Relaxed structures from a DFT study of the reaction Si-C + H2 → Si-H + H-C of one molecule with one Si-C bond in amorphous SiBCN with 8% H (modelled as Si28B24N54C8H10)

They can include metastable forms, forms that only their symmetry keeps from distorting, and reference structures, such as a clean host or a free molecule. Many lattices were held, and may come from another functional. Learned potentials proposed many of the starting structures, and made any amorphous part.

A cell of the film after the reaction (24 B, 8 C, 12 H, 54 N and 28 Si atoms), relaxed in r2SCAN+rVV10:
126
Lattice="10.8446 0.0363 -0.2325 0.0377 11.1321 0.0623 -0.2344 0.0622 10.9848" pbc="T T T"
N 6.107 0.536 0.058
N 4.646 4.003 0.093
H 0.377 0.015 0.223
H 8.662 0.907 0.175
N 8.047 6.849 0.164
N 3.778 1.046 0.309
B 2.222 7.297 0.264
Si 3.349 2.879 0.376
C 7.39 4.065 0.547
N 3.657 7.697 0.503
N 8.308 1.781 0.551
H 0.252 7.854 0.757
C 1.279 0.098 0.858
H 0.24 2.605 0.922
B 5.855 4.539 0.868
N 1.218 8.156 0.892
B 6.286 8.999 1.305
Si 5.221 0.309 1.499
N 5.778 5.706 1.747
Si 7.31 6.673 1.685
Si 1.094 1.753 1.779
N 5.141 9.764 1.769
Si 1.312 9.595 1.924
N 2.612 2.647 1.958
B 8.126 4.264 2.008
Si 3.965 8.5 2.094
Si 7.763 1.644 2.19
N 7.016 8.254 2.295
N 8.597 0.247 2.616
N 6.083 1.192 2.642
N 8.274 5.608 2.567
H 2.771 5.145 2.769
N 2.751 9.433 2.803
N 8.387 3.137 2.901
H 8.056 10.612 3.009
N 0.053 9.735 3.078
Si 4.909 5.723 3.239
Si 10.153 0.149 3.264
N 0.285 1.543 3.292
N 3.55 4.713 3.265
N 4.411 7.368 3.361
Si 3.29 3.046 3.555
B 6.767 8.318 3.731
Si 7.7 5.756 4.168
B 2.887 9.994 4.203
Si 5.372 0.897 4.257
N 6.074 5.112 4.43
C 3.709 0.099 4.535
B 0.662 2.324 4.459
N 4.737 2.573 4.47
N 7.457 7.388 4.544
N 5.756 9.033 4.514
Si 8.797 3.308 4.625
B 4.679 8.092 4.623
N 2.064 2.609 4.72
Si 0.119 9.264 4.803
H 10.466 7.017 4.949
N 8.939 5.006 5.032
C 10.048 10.871 5.069
N 10.132 7.942 5.206
N 10.438 2.731 5.252
Si 5.803 3.657 5.322
C 1.87 9.1 5.267
N 6.777 11.118 5.28
N 7.325 2.814 5.351
H 7.041 7.416 5.475
B 6.124 9.861 5.63
Si 2.816 1.302 5.726
H 2.667 4.049 5.677
N 4.009 7.89 5.858
Si 8.447 10.846 5.864
B 2.558 7.868 6.008
H 7.376 2.159 6.118
N 2.925 4.869 6.233
B 9.142 7.976 6.229
N 1.435 0.367 6.314
Si 10.607 0.976 6.359
B 8.978 5.33 6.431
B 2.057 10.151 6.389
N 8.518 9.246 6.631
B 1.884 5.579 6.944
N 8.802 6.683 6.941
N 8.882 0.916 6.995
N 5.132 3.812 6.965
N 5.934 9.418 7.057
Si -0.12 3.526 7.226
B 3.926 4.618 7.237
N 2.18 6.999 7.188
N 9.148 4.125 7.263
Si 4.382 8.789 7.3
N 3.11 9.947 7.342
H 5.745 0.609 7.535
C 3.443 1.808 7.489
B 4.939 2.441 7.473
N 6.085 1.563 7.657
N 0.923 4.811 7.777
N 0.343 2.088 7.916
Si 7.457 9.316 7.93
Si 7.734 1.306 8.24
B 3.245 6.769 8.21
Si 3.298 0.123 8.294
B 8.226 6.655 8.257
B 8.395 4.047 8.484
Si 1.875 2.054 8.672
C 3.522 5.259 8.694
N 4.109 7.832 8.687
N 7.995 5.368 8.926
N 7.747 7.9 8.878
N 7.541 10.755 8.967
N 8.043 2.796 9.208
Si 1.864 4.866 9.333
N 4.644 10.911 9.338
N 2.03 0.485 9.416
B 4.46 5.036 9.933
N 2.009 3.225 10
Si 6.194 10.482 9.976
N 5.502 6.027 10.097
Si 4.742 7.626 10.273
B 7.363 7.944 10.262
B 4.61 0.667 10.372
Si 7.153 5.545 10.364
N 1.472 6.151 10.5
H 0.457 6.147 10.639
B 7.723 2.889 10.672
C 6.176 8.817 10.736
B 2.179 0.462 10.834

A cell of the film with the gas or its products, at a minimum along the reaction's path (24 B, 8 C, 12 H, 54 N and 28 Si atoms), relaxed in r2SCAN+rVV10:
126
Lattice="10.8446 0.0363 -0.2325 0.0377 11.1321 0.0623 -0.2344 0.0622 10.9848" pbc="T T T"
B 2.427 0.367 -0.036
N 6.136 0.543 0.067
H 8.745 0.971 0.215
N 4.598 4.038 0.154
N 8.011 6.87 0.2
N 3.836 1.136 0.308
B 2.171 7.252 0.298
Si 3.332 2.87 0.455
N 3.609 7.667 0.543
N 8.327 1.823 0.577
C 7.355 4.082 0.583
H 0.183 7.777 0.733
B 5.82 4.557 0.909
N 1.141 8.076 0.909
C 1.673 11.104 1.208
B 6.217 9.027 1.335
Si 5.201 0.339 1.475
Si 7.276 6.707 1.722
N 5.756 5.721 1.793
N 5.053 9.793 1.786
Si 1.248 9.494 1.937
B 8.102 4.294 2.04
N 2.781 2.588 2.118
Si 3.923 8.471 2.126
Si 7.759 1.674 2.204
N 6.961 8.295 2.325
Si 1.968 1.077 2.518
N 8.612 0.298 2.638
N 6.062 1.205 2.644
N 8.248 5.64 2.6
N 8.376 3.164 2.931
N 2.633 9.18 2.926
H 2.71 5.269 2.992
H 8.091 10.633 2.994
N 0.007 9.694 3.124
Si 10.171 0.145 3.271
Si 4.917 5.741 3.295
N 0.471 1.434 3.393
N 3.521 4.803 3.393
N 4.45 7.376 3.399
Si 3.316 3.151 3.674
B 6.687 8.341 3.76
Si 5.323 0.925 4.23
Si 7.682 5.778 4.204
B 2.75 9.89 4.211
C 3.456 0.193 4.319
B 0.668 2.332 4.509
N 4.734 2.58 4.545
N 6.072 5.105 4.479
N 7.379 7.407 4.572
N 5.681 9.066 4.561
Si 8.785 3.333 4.652
B 4.628 8.1 4.666
N 2.051 2.699 4.807
Si 0.041 9.257 4.847
H 10.402 7.01 4.989
N 8.93 5.032 5.061
C 9.984 10.878 5.088
N 10.059 7.933 5.235
N 10.409 2.728 5.274
N 6.665 11.155 5.315
N 7.327 2.833 5.398
Si 5.808 3.664 5.399
C 1.786 9.101 5.351
H 6.958 7.42 5.501
B 6.067 9.874 5.677
Si 2.732 1.35 5.79
H 2.632 4.072 5.76
N 3.939 7.899 5.892
Si 8.378 10.865 5.877
H 7.41 2.154 6.141
B 2.489 7.869 6.071
B 9.066 7.98 6.249
N 1.373 0.389 6.347
N 2.901 4.899 6.301
Si 10.539 0.982 6.387
B 1.995 10.176 6.438
B 8.946 5.344 6.465
N 8.44 9.257 6.633
N 8.812 0.931 7.008
Si 10.691 3.562 7.042
N 5.101 3.826 7.024
B 1.846 5.585 7.009
N 8.737 6.694 6.971
N 5.883 9.418 7.094
N 9.116 4.143 7.294
B 3.9 4.643 7.301
N 2.121 7.01 7.254
Si 4.329 8.798 7.337
N 3.098 9.998 7.339
C 3.39 1.816 7.541
B 4.891 2.453 7.527
H 5.69 0.624 7.598
N 6.035 1.577 7.703
N 0.893 4.797 7.828
N 0.28 2.079 7.97
Si 7.412 9.324 7.957
Si 7.686 1.317 8.276
B 8.176 6.667 8.292
B 3.188 6.78 8.27
H 10.636 9.544 8.257
Si 3.252 0.134 8.358
B 8.356 4.062 8.513
N 4.048 7.854 8.73
Si 1.794 2.03 8.777
C 3.483 5.272 8.753
N 7.702 7.914 8.911
H 0.249 9.935 8.905
N 7.958 5.381 8.963
N 7.505 10.757 8.981
N 8.003 2.813 9.232
Si 1.833 4.84 9.386
N 4.626 10.934 9.364
N 1.997 0.466 9.503
B 4.416 5.055 9.993
Si 6.167 10.478 9.998
N 1.958 3.221 10.086
N 5.467 6.046 10.134
Si 4.693 7.632 10.311
B 7.318 7.959 10.298
B 4.636 0.727 10.371
Si 7.114 5.563 10.401
N 1.429 6.115 10.535
B 7.703 2.913 10.7
H 0.415 6.103 10.679
C 6.123 8.826 10.769

A cell of the film after the reaction (24 B, 8 C, 12 H, 54 N and 28 Si atoms), relaxed in r2SCAN+rVV10:
126
Lattice="10.8446 0.0363 -0.2325 0.0377 11.1321 0.0623 -0.2344 0.0622 10.9848" pbc="T T T"
N 6.146 0.52 0.012
N 4.62 4 0.107
H 8.714 0.939 0.178
N 8.015 6.857 0.17
N 3.839 1.067 0.259
B 2.225 7.128 0.272
Si 3.351 2.843 0.422
N 8.322 1.805 0.54
H 0.252 7.603 0.531
N 3.636 7.627 0.473
H 10.503 9.675 0.539
C 7.367 4.076 0.553
H 0.577 0.561 0.748
B 5.828 4.546 0.873
N 1.17 7.878 0.88
C 1.538 0.111 1.065
B 6.195 9.003 1.286
Si 5.223 0.307 1.426
Si 7.27 6.703 1.686
Si 0.918 9.459 1.658
N 5.032 9.776 1.716
N 5.749 5.714 1.75
B 8.104 4.297 2.009
Si 3.839 8.49 2.034
N 2.823 2.56 2.084
Si 7.773 1.677 2.173
N 6.94 8.288 2.287
Si 2.047 1.042 2.6
N 6.069 1.199 2.583
N 8.235 5.642 2.575
N 8.627 0.326 2.653
N 2.521 9.26 2.703
H 8.147 10.592 2.835
N 8.385 3.166 2.894
H 2.674 5.295 2.976
N 0.013 9.724 3.147
Si 4.887 5.77 3.241
Si 10.181 0.151 3.283
N 3.498 4.825 3.346
N 4.382 7.403 3.327
N 0.485 1.436 3.374
Si 3.316 3.176 3.626
B 6.659 8.352 3.717
B 2.656 9.854 4.02
C 3.345 0.225 4.123
Si 5.322 0.927 4.155
Si 7.659 5.79 4.175
N 6.045 5.116 4.433
B 0.662 2.352 4.47
N 4.728 2.575 4.489
N 7.346 7.422 4.542
N 5.641 9.09 4.495
Si 8.781 3.339 4.616
B 4.598 8.109 4.595
N 2.048 2.722 4.764
Si 0.058 9.247 4.814
H 10.405 7.003 4.945
N 8.907 5.037 5.028
C 9.996 10.87 5.091
N 10.408 2.744 5.234
N 10.063 7.925 5.195
N 7.319 2.829 5.346
Si 5.803 3.666 5.344
C 1.818 9.058 5.262
N 6.638 11.156 5.278
H 6.929 7.44 5.474
B 6.053 9.869 5.629
Si 2.715 1.349 5.714
H 2.643 4.062 5.714
N 3.959 7.851 5.841
Si 8.375 10.863 5.848
B 2.509 7.836 6.011
H 7.397 2.165 6.104
B 9.08 7.975 6.216
N 1.391 0.359 6.29
N 2.917 4.889 6.251
B 2.038 10.148 6.341
Si 10.547 0.957 6.356
B 8.947 5.34 6.432
N 8.458 9.253 6.6
N 8.749 6.688 6.939
N 8.81 0.935 6.975
Si 10.695 3.544 6.989
N 5.109 3.809 6.971
B 1.859 5.564 6.962
N 5.906 9.379 7.038
B 3.915 4.631 7.249
N 2.126 6.99 7.208
N 3.141 9.979 7.247
N 9.126 4.133 7.257
Si 4.354 8.754 7.274
C 3.403 1.787 7.467
B 4.902 2.438 7.472
H 5.704 0.615 7.563
N 6.043 1.57 7.67
N 0.918 4.756 7.779
N 0.294 2.055 7.916
Si 7.429 9.306 7.918
Si 7.691 1.31 8.242
B 3.194 6.756 8.223
Si 3.274 0.103 8.284
B 8.198 6.659 8.264
B 8.372 4.054 8.481
Si 1.817 1.994 8.703
C 3.502 5.244 8.701
N 4.062 7.827 8.674
N 7.983 5.372 8.935
N 7.722 7.904 8.88
N 7.512 10.745 8.933
N 8.013 2.804 9.201
Si 1.866 4.775 9.331
N 4.643 10.909 9.301
N 2.013 0.429 9.442
B 4.436 5.024 9.942
Si 6.182 10.449 9.948
N 1.994 3.155 10.026
N 5.483 6.016 10.084
B 4.653 0.691 10.313
Si 4.71 7.604 10.256
B 7.338 7.95 10.266
Si 7.131 5.551 10.368
N 1.502 5.956 10.549
B 7.709 2.904 10.667
C 6.128 8.804 10.724
H 0.53 5.846 10.845
B 2.238 0.442 10.87

A cell of the film with the gas or its products, at a minimum along the reaction's path (24 B, 8 C, 12 H, 54 N and 28 Si atoms), relaxed in r2SCAN+rVV10:
126
Lattice="10.8446 0.0363 -0.2325 0.0377 11.1321 0.0623 -0.2344 0.0622 10.9848" pbc="T T T"
N 6.269 0.471 0.061
N 4.569 4.092 0.091
H 8.798 0.968 0.192
N 8.037 6.829 0.167
B 2.198 7.244 0.27
N 4.085 1.276 0.375
Si 3.385 2.835 0.354
N 3.623 7.68 0.494
N 8.409 1.829 0.568
C 7.339 4.053 0.55
H 0.201 7.74 0.716
B 5.802 4.571 0.846
N 1.155 8.055 0.892
C 1.282 11.097 1.003
B 6.251 9.02 1.304
Si 5.26 0.378 1.445
N 5.748 5.733 1.736
Si 7.282 6.688 1.682
N 5.106 9.804 1.749
Si 1.21 9.469 1.921
N 2.612 2.619 1.981
B 8.084 4.266 2.006
Si 1.547 1.288 2.075
Si 3.944 8.523 2.067
Si 7.783 1.645 2.174
N 6.991 8.274 2.291
N 8.605 0.242 2.597
N 6.123 1.188 2.646
N 8.234 5.61 2.564
H 2.725 5.158 2.804
N 2.669 9.346 2.797
N 8.374 3.143 2.899
H 8.046 10.621 2.991
N -0.011 9.64 3.106
Si 10.139 0.086 3.249
Si 4.883 5.738 3.226
N 0.366 1.452 3.297
N 3.521 4.725 3.272
N 4.397 7.382 3.343
Si 3.282 3.064 3.584
B 6.738 8.326 3.724
Si 5.371 0.884 4.218
Si 7.664 5.758 4.163
B 2.827 9.957 4.159
C 3.652 0.094 4.444
N 6.038 5.108 4.423
B 0.661 2.307 4.464
N 4.722 2.553 4.457
N 7.423 7.39 4.539
N 5.726 9.039 4.511
Si 8.762 3.31 4.61
B 4.653 8.092 4.609
N 2.058 2.611 4.757
Si 0.087 9.228 4.831
N 8.904 5.005 5.023
H 10.435 6.978 4.962
C 10.027 10.853 5.065
N 10.407 2.732 5.205
N 10.116 7.903 5.233
Si 5.77 3.65 5.312
C 1.845 9.102 5.264
N 6.749 11.111 5.289
N 7.294 2.816 5.351
H 7.004 7.417 5.468
H 2.648 4.242 5.595
B 6.108 9.847 5.632
Si 2.811 1.248 5.724
N 3.985 7.873 5.845
Si 8.427 10.832 5.866
B 2.537 7.895 6.013
H 7.348 2.164 6.121
N 2.884 5.029 6.199
B 9.108 7.949 6.233
N 1.415 0.346 6.304
Si 10.589 0.964 6.345
B 8.925 5.317 6.424
B 2.039 10.135 6.396
N 8.498 9.227 6.623
N 5.033 3.795 6.939
B 1.812 5.694 6.937
N 8.746 6.662 6.938
N 8.878 0.903 6.994
Si 10.672 3.585 6.956
N 5.918 9.392 7.051
N 9.089 4.102 7.242
B 3.883 4.694 7.207
N 2.128 7.092 7.228
Si 4.373 8.756 7.289
N 3.095 9.907 7.345
H 5.747 0.615 7.549
C 3.499 1.644 7.493
B 4.925 2.407 7.47
H 2.614 3.196 7.492
H 2.001 3.637 7.604
N 6.094 1.569 7.658
N 0.81 4.923 7.733
N 0.346 2.11 7.859
Si 7.442 9.292 7.924
B 3.191 6.82 8.236
Si 7.734 1.284 8.251
B 8.195 6.634 8.261
Si 3.354 11.172 8.402
B 8.366 4.027 8.484
Si 1.881 2.045 8.62
C 3.473 5.304 8.676
N 4.09 7.852 8.701
N 7.979 5.347 8.934
N 7.729 7.881 8.881
N 7.529 10.724 8.937
N 8.034 2.781 9.213
N 1.924 0.416 9.346
Si 1.834 4.86 9.332
N 4.645 10.917 9.411
B 4.41 5.072 9.925
N 2.006 3.19 9.971
Si 6.204 10.432 9.979
N 5.49 6.033 10.07
Si 4.727 7.621 10.278
B 7.345 7.921 10.267
B 4.738 0.747 10.399
Si 7.127 5.531 10.366
N 1.442 6.099 10.516
B 1.52 0.179 10.605
B 7.728 2.89 10.681
H 0.432 6.08 10.681
C 6.156 8.784 10.741

A cell of the film after the reaction (24 B, 8 C, 12 H, 54 N and 28 Si atoms), relaxed in r2SCAN+rVV10:
126
Lattice="10.8446 0.0363 -0.2325 0.0377 11.1321 0.0623 -0.2344 0.0622 10.9848" pbc="T T T"
N 6.137 0.55 -0.002
N 7.982 6.879 0.126
H 8.768 0.971 0.158
N 4.553 4.043 0.15
B 2.143 7.301 0.202
N 3.851 1.189 0.271
N 8.342 1.82 0.517
Si 3.265 2.912 0.517
C 7.348 4.078 0.525
N 3.591 7.663 0.481
H 0.154 7.837 0.609
N 1.11 8.133 0.794
B 5.806 4.56 0.863
C 1.741 11.113 1.169
B 6.192 9.035 1.256
Si 5.205 0.344 1.403
N 5.754 5.726 1.744
Si 7.268 6.716 1.656
N 5.029 9.797 1.719
Si 1.239 9.507 1.853
B 8.114 4.299 1.969
Si 7.789 1.675 2.142
Si 3.914 8.458 2.058
N 2.831 2.552 2.157
N 6.946 8.311 2.248
N 8.259 5.65 2.518
N 8.655 0.316 2.59
Si 2.087 1.007 2.555
N 6.102 1.186 2.563
N 8.408 3.172 2.861
N 2.592 9.1 2.857
H 8.151 10.612 2.852
H 2.693 5.322 3.079
N 0.014 9.693 3.064
Si 10.206 0.148 3.227
Si 4.928 5.752 3.25
N 4.459 7.383 3.348
N 0.538 1.401 3.378
N 3.523 4.83 3.4
Si 3.345 3.173 3.661
B 6.678 8.351 3.687
C 3.389 0.172 4.098
Si 5.367 0.935 4.134
Si 7.712 5.79 4.125
B 2.716 9.826 4.117
N 4.795 2.59 4.427
N 6.104 5.12 4.414
B 0.712 2.312 4.481
N 7.391 7.419 4.485
N 5.678 9.062 4.517
Si 8.819 3.338 4.581
B 4.626 8.099 4.622
N 2.096 2.672 4.791
Si 0.044 9.246 4.788
N 8.964 5.042 4.98
H 10.412 7.003 4.955
C 10.006 10.869 5.04
N 10.439 2.713 5.247
N 10.061 7.928 5.187
N 6.66 11.154 5.24
N 7.363 2.819 5.309
Si 5.85 3.672 5.308
C 1.789 9.099 5.309
H 6.977 7.424 5.417
Si 2.77 1.212 5.576
B 6.055 9.881 5.625
H 2.611 4.002 5.742
N 3.935 7.903 5.849
Si 8.38 10.849 5.8
B 2.484 7.843 6.027
H 7.457 2.201 6.105
B 9.053 7.975 6.187
N 2.878 4.8 6.331
N 1.403 0.411 6.363
Si 10.53 0.976 6.353
B 8.929 5.346 6.39
B 1.977 10.156 6.436
N 8.413 9.246 6.56
N 5.167 3.807 6.948
N 8.71 6.689 6.9
N 8.832 0.879 6.95
Si 10.639 3.553 7.018
B 1.822 5.53 7.006
C 3.751 1.599 7.08
N 5.852 9.454 7.053
H 3.022 2.402 7.233
N 9.06 4.142 7.209
N 2.125 6.962 7.192
B 5.093 2.362 7.292
B 3.924 4.573 7.28
Si 4.305 8.799 7.306
H 5.863 0.598 7.449
N 3.041 9.966 7.363
N 6.202 1.546 7.616
N 0.818 4.806 7.823
Si 7.398 9.324 7.897
N 0.083 2.066 8.032
Si 3.229 0.234 8.238
B 3.182 6.729 8.221
B 8.144 6.658 8.221
Si 7.782 1.286 8.256
H 2.338 2.952 8.266
B 8.338 4.061 8.45
C 3.456 5.208 8.74
N 4.05 7.801 8.665
N 7.668 7.903 8.835
N 7.934 5.377 8.899
N 7.526 10.733 8.951
Si 1.424 2.16 9.079
N 8.044 2.811 9.19
N 4.601 11.024 9.281
Si 1.784 4.831 9.403
N 2.017 0.607 9.452
Si 6.129 10.495 9.912
B 4.384 5.035 9.98
N 5.446 6.021 10.098
B 7.282 7.962 10.22
B 4.638 0.789 10.306
Si 7.098 5.556 10.342
Si 4.673 7.612 10.256
N 1.685 3.331 10.397
N 1.392 6.222 10.398
H 0.371 6.271 10.456
B 7.718 2.913 10.646
C 6.085 8.832 10.687
B 2.253 0.475 10.919

A cell of the film with the gas or its products, at a minimum along the reaction's path (24 B, 8 C, 12 H, 54 N and 28 Si atoms), relaxed in r2SCAN+rVV10:
126
Lattice="11.104 -0.0794 -0.009 -0.0814 11.1302 0.3757 -0.0096 0.3697 10.8631" pbc="T T T"
Si 5.957 3.814 0.316
N 5.629 5.471 0.283
N 10.962 7.216 0.279
H 1.513 9.132 0.384
H 1.711 9.85 0.388
C 2.586 7.406 0.498
N 3.849 10.145 0.502
N 9.109 8.949 0.568
N 10.775 3.282 0.75
B 8.146 7.82 0.728
N 2.281 4.712 0.794
N 10.926 10.405 1.13
H 5.465 5.816 1.236
B 2.257 6.068 1.28
Si 5.755 8.326 1.266
B 9.463 10.184 1.282
C 2.145 1.674 1.363
Si 3.918 2.227 1.387
Si 1.318 3.352 1.413
B 4.827 10.794 1.416
Si 2.933 8.964 1.582
N 8.926 0.053 1.766
Si 10.733 6.449 1.82
N 7.176 7.485 1.802
N 4.63 0.779 1.87
N 6.145 3.347 1.922
B 9.971 3.609 1.931
C 6.018 9.998 1.909
N 9.596 4.992 2.18
B 0.457 9.988 2.334
N 1.3 6.314 2.394
C 4.33 8.196 2.499
N 1.907 9.989 2.625
B 5.072 4.185 2.715
Si 2.089 0.508 2.844
N 3.911 3.341 2.756
N 9.947 7.487 2.833
Si 7.358 10.724 2.88
B 6.989 2.802 2.967
N 9.926 2.596 3.114
B 5.048 9.425 3.102
Si 10.02 0.14 3.249
N 1.171 3.371 3.233
B 8.497 5.058 3.215
N 5.247 5.448 3.169
B 0.204 2.304 3.344
B 9.58 8.778 3.34
N 10.626 9.705 3.437
N 0.486 0.949 3.49
Si 4.926 0.67 3.6
C 6.769 1.225 3.593
N 7.839 3.811 3.599
Si 7.339 7.448 3.596
Si 4.473 6.805 3.718
B 1.524 6.547 3.797
Si 2.771 2.936 3.948
C 8.145 9.069 3.873
B 9.86 6.6 3.976
N 3.202 1.197 4.071
N 8.455 6.175 4.167
N 4.915 10.086 4.401
N 2.861 6.55 4.522
N 8.934 0.108 4.612
Si 9.135 3.115 4.58
C 0.177 6.37 4.636
N 5.884 7.527 4.564
B 7.838 1.116 4.741
H 5.994 4.048 4.992
B 8.13 9.951 5.117
Si 0.655 4.582 5.173
N 2.338 3.888 5.325
Si 5.671 8.933 5.529
N 8.165 2.177 5.66
N 10.268 3.814 5.675
N 5.978 3.56 5.896
Si 2.902 5.426 5.855
N 7.119 9.712 6.11
H 0.822 9.186 6.152
B 7.355 3.187 6.31
Si 0.168 6.929 6.442
N 4.374 5.363 6.672
N 1.241 5.536 6.769
B 5.106 4.068 6.881
H 8.942 6.713 6.856
N 4.827 8.28 6.863
N 0.751 8.517 6.921
H 7.093 10.223 6.989
N 9.804 6.25 7.147
Si 9.676 4.509 7.217
N 8.016 4.01 7.359
H 4.153 8.866 7.357
Si 4.928 6.72 7.618
H 4.611 1.015 7.83
B 1.073 4.841 8.099
N 5.381 3.524 8.221
N 10.902 4.138 8.457
Si 6.818 4.48 8.547
N 6.361 6.198 8.472
Si 1.187 8.931 8.572
N 4.309 1.238 8.78
N 2.298 5.067 8.82
N 3.759 7.034 8.832
B 2.479 6.491 8.857
N 2.83 9.612 9.026
B 4.699 2.593 9.161
N 1.283 7.303 9.16
H 9.348 1.45 9.622
N 10.366 1.518 9.606
H 8.563 7.541 9.604
N 11.008 9.616 9.574
N 1.781 0.679 9.847
Si 11.009 3.117 9.903
Si 3.201 11.1 9.863
Si 3.761 8.32 9.97
N 1.598 3.053 10.094
N 7.302 3.954 10.108
Si 6.367 6.922 10.078
Si 2.826 4.258 10.207
Si 0.101 11.282 10.332
N 8.006 7.331 10.432
N 5.443 8.39 10.415
H 8.118 4.433 10.501
C 4.393 3.291 10.573
B 1.19 7.52 10.584
B 1.89 1.805 10.749
B 10.324 8.818 10.678

A cell of the film with the gas or its products, at a minimum along the reaction's path (24 B, 8 C, 12 H, 54 N and 28 Si atoms), relaxed in r2SCAN+rVV10:
126
Lattice="11.104 -0.0794 -0.009 -0.0814 11.1302 0.3757 -0.0096 0.3697 10.8631" pbc="T T T"
N 5.601 5.494 0.211
Si 5.938 3.837 0.292
C 2.528 7.041 0.328
N 3.99 10.47 0.504
N 9.166 8.95 0.584
B 8.127 7.885 0.691
H 1.932 9.249 0.684
N 10.737 3.225 0.752
N 2.253 4.514 0.81
H 2.261 7.738 1.093
B 2.197 5.849 1.237
H 5.386 5.852 1.152
Si 5.713 8.42 1.207
N -0.074 10.406 1.223
B 9.557 10.15 1.336
C 2.147 1.648 1.418
Si 3.9 2.274 1.411
Si 1.261 3.255 1.439
B 4.983 10.992 1.433
Si 2.988 9.528 1.631
N 7.136 7.557 1.747
N 9.029 0.038 1.82
Si 10.702 6.408 1.785
N 4.733 0.911 1.934
N 6.155 3.436 1.917
B 9.938 3.603 1.925
C 6.079 10.061 1.917
N 9.547 4.992 2.144
N 1.264 6.218 2.355
C 4.225 8.356 2.38
B 0.544 10.011 2.457
B 5.059 4.285 2.669
N 3.916 3.419 2.761
N 9.962 7.498 2.789
N 1.961 10.157 2.859
Si 7.43 10.748 2.898
Si 2.067 0.638 3.012
B 6.982 2.85 2.963
N 5.178 5.589 3.019
N 9.903 2.64 3.133
B 5.063 9.504 3.079
N 1.159 3.373 3.238
B 8.467 5.087 3.192
Si 10.063 0.102 3.345
B 0.166 2.347 3.417
B 9.622 8.775 3.356
Si 7.317 7.499 3.528
N 10.691 9.679 3.539
Si 4.962 0.751 3.646
N 0.463 1.005 3.649
C 6.822 1.264 3.598
N 7.812 3.856 3.62
Si 4.389 6.927 3.595
B 1.487 6.543 3.747
B 9.84 6.628 3.95
C 8.177 9.074 3.873
Si 2.78 3.027 3.952
N 3.245 1.312 4.145
N 8.424 6.222 4.118
N 5.822 7.642 4.424
N 4.9 10.161 4.392
N 2.828 6.603 4.464
Si 9.112 3.163 4.589
C 0.154 6.406 4.625
N 8.937 0.095 4.666
B 7.87 1.136 4.757
H 5.985 3.945 4.97
B 8.126 9.942 5.129
Si 0.631 4.637 5.202
N 2.314 3.959 5.315
Si 5.638 8.984 5.484
N 8.182 2.196 5.678
N 10.248 3.854 5.682
Si 2.9 5.49 5.808
N 5.956 3.508 5.895
H 0.769 9.242 6.145
N 7.097 9.702 6.099
B 7.346 3.185 6.323
Si 0.15 6.969 6.453
N 4.39 5.386 6.59
N 1.215 5.564 6.773
N 4.801 8.292 6.798
B 5.089 4.08 6.851
H 8.918 6.73 6.892
N 0.736 8.567 6.911
H 7.061 10.217 6.976
Si 9.655 4.524 7.229
N 9.789 6.267 7.157
H 4.137 8.868 7.319
N 7.989 4.038 7.352
Si 4.927 6.735 7.551
H 4.458 1.123 7.681
B 1.044 4.815 8.093
N 5.343 3.585 8.213
N 6.357 6.244 8.425
N 10.88 4.096 8.457
Si 6.792 4.52 8.533
Si 1.191 8.921 8.575
N 4.26 1.278 8.671
N 3.728 7 8.73
N 2.272 5.011 8.818
B 2.454 6.435 8.779
N 1.238 7.251 9.034
B 4.685 2.601 9.12
N 2.841 9.575 9.088
H 8.511 7.646 9.543
N -0.05 9.646 9.63
H 9.373 1.314 9.67
N 10.388 1.416 9.659
Si 3.24 11.122 9.848
N 1.817 0.599 9.91
Si 10.997 3.037 9.899
Si 3.697 8.211 9.93
Si 6.332 6.969 10.034
N 1.579 2.952 10.074
N 7.282 3.979 10.085
Si 2.789 4.161 10.188
N 7.951 7.445 10.37
N 5.36 8.416 10.382
Si 0.168 11.196 10.413
H 8.108 4.436 10.482
B 1.116 7.324 10.466
C 4.39 3.263 10.562
B 10.356 8.763 10.684
B 1.897 1.738 10.792
N 10.915 7.472 11.073
